Relaxed structures: LaSc0.5Y0.5O3/Ba0.5Sr0.5Hf0.25Ti0.75O3 on YLuO3(001)

Each layer is strained to the substrate's lattice, and an alloy is one ordered cell. In a superlattice, the layers' middles were held while the interfaces relaxed.

Bulk LaSc0.5Y0.5O3, strained in its (001) plane, started from a⁻a⁻c⁺ tilts (LaSc0.5Y0.5O3), relaxed in r2SCAN:
{"group": "P2_1/c", "cell": {"a": 5.754, "b": 5.754, "c": 10.178, "beta": 123.72}, "sites": [["La", "4e", 0.2331, 0.5436, 0.2482], ["O", "4e", 0.1279, 0.7057, 0.9375], ["O", "4e", 0.2262, 0.1939, 0.9363], ["O", "4e", 0.3544, 0.5399, 0.7421], ["Sc", "2a", 0, 0, 0], ["Y", "2d", 0.5, 0, 0.5]]}

Bulk LaSc0.5Y0.5O3, strained in its (001) plane, started from a⁻a⁻c⁻ tilts (LaSc0.5Y0.5O3), relaxed in r2SCAN:
{"group": "P-1", "cell": {"a": 5.754, "b": 5.754, "c": 5.849, "alpha": 118.42, "beta": 119.46, "gamma": 90.0}, "sites": [["La", "2i", 0.252, 0.7755, 0.504], ["O", "2i", 0.1725, 0.1681, 0.8551], ["O", "2i", 0.2415, 0.3618, 0.483], ["O", "2i", 0.3173, 0.8319, 0.1449], ["Sc", "1a", 0, 0, 0], ["Y", "1e", 0.5, 0.5, 0]]}

A superlattice of the two layers (5 Ba, 3 Hf, 13 La, 72 O, 6 Sc, 6 Sr, 8 Ti and 7 Y atoms), relaxed in r2SCAN:
120
Lattice="5.754 0 0 0 5.754 0 0.3377 0 49.2934" pbc="T T T"
O 3.951 0.971 0.009
O 4.844 3.906 0.21
O 0.144 0.148 2.018
O 2.631 2.909 2.121
Ba 2.871 5.685 2.081
Sr 5.761 2.767 2.204
O 4.27 1.521 3.942
O 4.363 4.353 3.909
Ti 2.83 2.716 4
Ti 5.759 5.591 3.966
O 1.436 1.485 4.095
O 1.341 4.325 4.054
O 5.693 0.065 5.874
Ba 2.876 5.71 5.94
Sr 5.715 2.804 5.957
O 2.915 2.917 5.964
Hf 5.754 0 7.92
O 1.458 1.496 7.919
O 4.296 1.496 7.92
Ti 2.877 2.877 7.92
O 1.458 4.258 7.92
O 4.296 4.258 7.92
Ba 2.877 0 9.938
O 2.877 2.877 9.92
O 5.754 0.001 9.97
Sr 5.754 2.877 9.96
Ti 5.754 0 11.88
O 1.417 1.464 11.88
O 4.337 1.464 11.88
Ti 2.877 2.877 11.88
O 1.417 4.29 11.879
O 4.337 4.29 11.879
Ba 2.877 0 13.822
O 2.877 2.877 13.839
Sr 5.754 2.877 13.8
O 5.754 5.753 13.79
O 1.451 1.488 15.806
Ti 2.844 2.895 15.849
O 1.438 4.245 15.787
Hf 5.745 0.014 15.862
O 4.3 1.505 15.902
O 4.275 4.264 15.887
Ba 2.854 0.043 17.843
O 2.71 2.874 17.843
Sr 5.778 2.942 17.81
O 0.132 5.67 17.913
O 4.342 1.383 19.63
O 4.381 4.218 19.643
Ti 2.968 3.06 19.815
Ti 5.699 0.175 19.867
O 1.37 1.404 20.024
O 1.612 4.341 20.063
O 3.276 2.701 21.657
Sr 5.811 3.073 21.731
O 5.318 5.647 21.717
La 2.836 0.231 21.772
O 1.151 1.676 23.393
O 1.814 4.728 23.392
Sc 5.852 0.003 23.872
Y 2.88 2.878 23.883
O 4.119 1.089 24.29
O 4.727 4.053 24.333
O 0.692 0.225 25.918
La 5.719 2.636 25.936
La 3.031 5.515 25.949
O 2.283 3.117 26.051
O 4.059 1.205 27.525
O 4.606 4.011 27.531
Y 5.83 0.005 28.103
Sc 2.961 2.884 28.103
O 1.31 1.751 28.66
O 1.853 4.56 28.657
La 2.887 0.25 30.22
O 3.635 2.645 30.161
La 5.955 3.128 30.248
O 5.209 5.524 30.296
O 1.219 1.694 31.832
O 1.791 4.638 31.823
Sc 5.884 0 32.362
Y 3.007 2.877 32.362
O 4.223 1.116 32.901
O 4.795 4.06 32.891
O 0.802 0.23 34.411
La 5.823 2.626 34.463
O 2.387 3.107 34.546
La 3.12 5.503 34.493
O 4.148 1.183 36.065
O 4.72 3.993 36.056
Y 5.936 0 36.595
Sc 3.059 2.877 36.595
O 1.397 1.761 37.134
O 1.97 4.571 37.124
O 3.731 2.647 38.644
La 2.998 0.251 38.696
La 0.295 3.128 38.726
O 5.316 5.524 38.778
O 1.327 1.691 40.284
O 1.898 4.633 40.273
Y 3.115 2.874 40.807
Sc 5.993 5.751 40.803
O 4.333 1.114 41.341
O 4.903 4.057 41.328
O 0.924 0.226 42.827
La 5.935 2.617 42.886
La 3.239 5.496 42.926
O 2.493 3.1 42.971
O 4.272 1.174 44.498
O 4.834 3.989 44.462
Sc 3.167 2.878 45.002
Y 0.319 5.735 44.981
O 2.087 4.559 45.521
O 1.524 1.737 45.554
O 3.824 2.692 47.014
La 3.138 0.274 47.091
La 0.399 3.093 47.141
O 5.502 5.518 47.157
O 1.996 4.637 48.705
O 1.46 1.629 48.75
Y 3.271 2.911 49.205
Hf 6.027 5.741 49.203
